Relaxed surfaces of Nb6GaC4 (Cmcm)

Miller indices refer to the conventional cell with roughly a = 3.3 Å, b = 10.7 Å, c = 16.7 Å. A slab's termination, or an adsorbate's site, needn't be the most stable one. Unless it was free, the lattice is the bulk crystal's, which may come from another functional.

A (130) slab (40 C, 10 Ga and 60 Nb atoms), relaxed in r2SCAN:
110
Lattice="7.197 0 0 0 16.6012 0 0 0 26.7347" pbc="T T F"
Ga 1.194 12.451 7.161
Nb 6.325 10.787 7.789
Nb 3.808 12.451 7.818
Nb 6.325 14.115 7.789
C 4.259 10.315 7.918
C 4.259 14.586 7.918
C 7.15 8.958 8.36
Nb 2.142 9.634 8.368
Nb 2.142 15.268 8.368
C 7.15 15.944 8.36
C 2.784 0.663 8.795
C 2.784 7.638 8.795
Nb 4.996 8.341 8.78
Nb 4.996 16.561 8.78
C 5.694 2.081 9.145
C 5.694 6.22 9.145
Nb 0.584 1.232 9.159
Nb 0.584 7.069 9.159
Ga 1.531 4.15 9.295
Nb 3.624 2.496 9.48
Nb 3.624 5.805 9.48
Nb 6.151 4.15 9.582
Ga 6.275 12.451 9.79
Nb 1.676 12.451 9.909
Nb 4.209 10.804 10.138
Nb 4.209 14.097 10.138
C 2.096 10.325 10.367
C 2.096 14.577 10.367
Nb 7.131 9.695 10.62
Nb 7.131 15.207 10.62
C 4.988 8.922 10.822
C 4.988 15.98 10.822
Nb 2.792 0.004 11.044
Nb 2.792 8.297 11.044
C 0.616 0.644 11.178
C 0.616 7.656 11.178
Nb 5.637 1.353 11.429
Nb 5.637 6.947 11.429
C 3.505 2.049 11.579
C 3.505 6.251 11.579
Nb 1.422 2.576 11.852
Nb 1.422 5.725 11.852
Nb 3.951 4.15 11.955
Ga 6.526 4.15 12.138
Ga 4.1 12.451 12.213
Nb 6.673 12.451 12.349
Nb 2.003 10.824 12.458
Nb 2.003 14.078 12.458
C 7.11 10.353 12.78
C 7.11 14.549 12.78
Nb 4.977 9.636 12.985
Nb 4.977 15.266 12.985
C 2.8 8.96 13.181
C 2.8 15.942 13.181
Nb 0.62 0 13.367
Nb 0.62 8.301 13.367
C 5.637 0.659 13.553
C 5.637 7.642 13.553
Nb 3.46 1.335 13.75
Nb 3.46 6.966 13.75
C 1.328 2.052 13.955
C 1.328 6.248 13.955
Nb 6.435 2.523 14.276
Nb 6.435 5.777 14.276
Nb 1.764 4.15 14.386
Ga 4.337 4.15 14.521
Ga 1.911 12.451 14.597
Nb 4.486 12.451 14.78
Nb 7.015 10.876 14.883
Nb 7.015 14.026 14.883
C 4.932 10.35 15.155
C 4.932 14.552 15.155
Nb 2.8 9.654 15.305
Nb 2.8 15.248 15.305
C 0.625 8.945 15.557
C 0.625 15.957 15.557
Nb 5.645 8.304 15.691
Nb 5.645 16.598 15.691
C 3.449 0.621 15.913
C 3.449 7.679 15.913
Nb 1.306 1.394 16.115
Nb 1.306 6.906 16.115
C 6.342 2.024 16.367
C 6.342 6.276 16.367
Nb 4.229 2.504 16.597
Nb 4.229 5.797 16.597
Nb 6.761 4.15 16.826
Ga 2.162 4.15 16.945
Nb 2.286 12.451 17.153
Nb 4.814 10.796 17.254
Nb 4.814 14.105 17.254
Ga 6.906 12.451 17.44
Nb 0.657 9.532 17.576
C 2.743 10.381 17.589
C 2.743 14.521 17.589
Nb 0.657 15.37 17.576
C 5.654 8.963 17.939
C 5.654 15.938 17.939
Nb 3.441 0.041 17.954
Nb 3.441 8.26 17.954
C 1.287 0.657 18.375
Nb 6.295 1.333 18.367
Nb 6.295 6.967 18.367
C 1.287 7.643 18.375
C 4.178 2.015 18.816
C 4.178 6.286 18.816
Nb 2.112 2.486 18.945
Nb 4.629 4.15 18.916
Nb 2.112 5.815 18.945
Ga 0.046 4.15 19.574

A (130) slab (40 C, 10 Ga and 60 Nb atoms), relaxed in r2SCAN with the first 40 atoms held:
110
Lattice="7.197 0 0 0 16.6012 0 0 0 26.5501" pbc="T T F"
C 3.445 0.65 11.178
C 3.445 7.651 11.178
Nb 1.255 1.327 11.37
Nb 1.255 6.973 11.37
C 6.32 2.04 11.615
C 6.32 6.261 11.615
Nb 4.226 2.502 11.894
Nb 4.226 5.799 11.894
Nb 6.729 4.15 11.99
Ga 2.132 4.15 12.174
Ga 6.925 12.451 12.17
Nb 2.329 12.451 12.355
Nb 4.832 10.802 12.45
Nb 4.832 14.099 12.45
C 2.737 10.341 12.73
C 2.737 14.561 12.73
Nb 0.606 9.628 12.975
Nb 0.606 15.274 12.975
C 5.612 8.951 13.166
C 5.612 15.951 13.166
Nb 3.433 0 13.367
Nb 3.433 8.301 13.367
C 1.253 0.65 13.569
C 1.253 7.651 13.569
Nb 6.26 1.327 13.76
Nb 6.26 6.973 13.76
C 4.128 2.04 14.005
C 4.128 6.261 14.005
Nb 2.033 2.502 14.284
Nb 2.033 5.799 14.284
Nb 4.537 4.15 14.38
Ga 7.137 4.15 14.565
Ga 4.733 12.451 14.56
Nb 0.136 12.451 14.745
Nb 2.64 10.802 14.841
Nb 2.64 14.099 14.841
C 0.545 10.341 15.12
C 0.545 14.561 15.12
Nb 5.611 9.628 15.365
Nb 5.611 15.274 15.365
Ga 4.018 12.451 7.142
Ga 6.05 4.15 7.359
Nb 1.95 10.795 7.773
Nb 6.626 12.451 7.774
Nb 1.95 14.107 7.773
C 7.079 10.324 7.89
C 7.079 14.578 7.89
C 2.775 8.965 8.34
Nb 4.967 9.644 8.348
Nb 4.967 15.258 8.348
C 2.775 15.937 8.34
Nb 0.615 8.349 8.749
Nb 0.615 16.553 8.749
C 5.611 0.625 8.784
C 5.611 7.676 8.784
Nb 3.401 1.23 9.144
Nb 3.401 7.071 9.144
C 1.328 2.057 9.155
C 1.328 6.244 9.155
Nb 6.426 2.471 9.478
Ga 4.297 4.15 9.489
Nb 6.426 5.83 9.478
Nb 1.718 4.15 9.597
Ga 1.913 12.451 9.789
Nb 4.511 12.451 9.899
Nb 7.035 10.805 10.114
Nb 7.035 14.097 10.114
C 4.92 10.33 10.353
C 4.92 14.572 10.353
Nb 2.765 9.69 10.604
Nb 2.765 15.212 10.604
C 0.609 8.934 10.798
C 0.609 15.968 10.798
Nb 5.614 8.303 11.026
Nb 5.614 16.599 11.026
C 3.445 8.932 15.563
C 3.445 15.97 15.563
Nb 1.261 8.314 15.71
Nb 1.261 16.587 15.71
C 6.264 0.632 15.932
C 6.264 7.668 15.932
Nb 4.116 1.375 16.133
Nb 4.116 6.925 16.133
C 1.969 2.036 16.39
C 1.969 6.265 16.39
Nb 7.054 2.499 16.619
Nb 7.054 5.802 16.619
Nb 2.396 4.15 17.038
Ga 4.987 4.15 16.95
Nb 5.103 12.451 17.123
Nb 0.433 10.814 17.219
Nb 0.433 14.088 17.219
Ga 2.532 12.451 17.388
Nb 3.481 9.554 17.585
C 5.562 10.397 17.591
C 5.562 14.505 17.591
Nb 3.481 15.348 17.585
C 1.275 8.989 17.935
C 1.275 15.913 17.935
Nb 6.258 0.032 17.973
Nb 6.258 8.269 17.973
C 4.102 0.648 18.407
Nb 1.915 1.266 18.356
Nb 1.915 7.034 18.356
C 4.102 7.653 18.407
C 7.013 1.995 18.832
C 7.013 6.306 18.832
Nb 4.963 2.471 18.926
Nb 0.36 4.15 18.883
Nb 4.963 5.83 18.926

A (001) slab (8 C, 2 Ga and 12 Nb atoms), relaxed in r2SCAN with the first 8 atoms held:
22
Lattice="3.2432 0 0 1.6216 5.3038 0 0 0 29.7328" pbc="T T F"
C 1.622 1.47 12.19
Nb 3.243 2.955 12.868
C 1.622 4.36 13.58
Nb 1.622 0.411 14.042
Ga 3.243 1.765 15.691
Nb 1.622 3.806 15.691
Nb 1.622 0.411 17.339
C 1.622 4.36 17.801
Ga 1.623 3.777 7.061
Nb 3.245 1.744 7.641
Nb 3.244 4.844 8.984
C 3.244 0.943 9.519
Nb 1.621 2.382 10.253
C 3.243 3.845 10.883
Nb 1.622 5.297 11.513
Nb 3.243 2.968 18.501
C 1.622 1.478 19.181
Nb 1.622 5.288 19.826
C 3.243 3.839 20.508
Nb 1.622 2.317 21.104
C 3.243 0.96 21.949
Nb 3.244 4.935 22.272
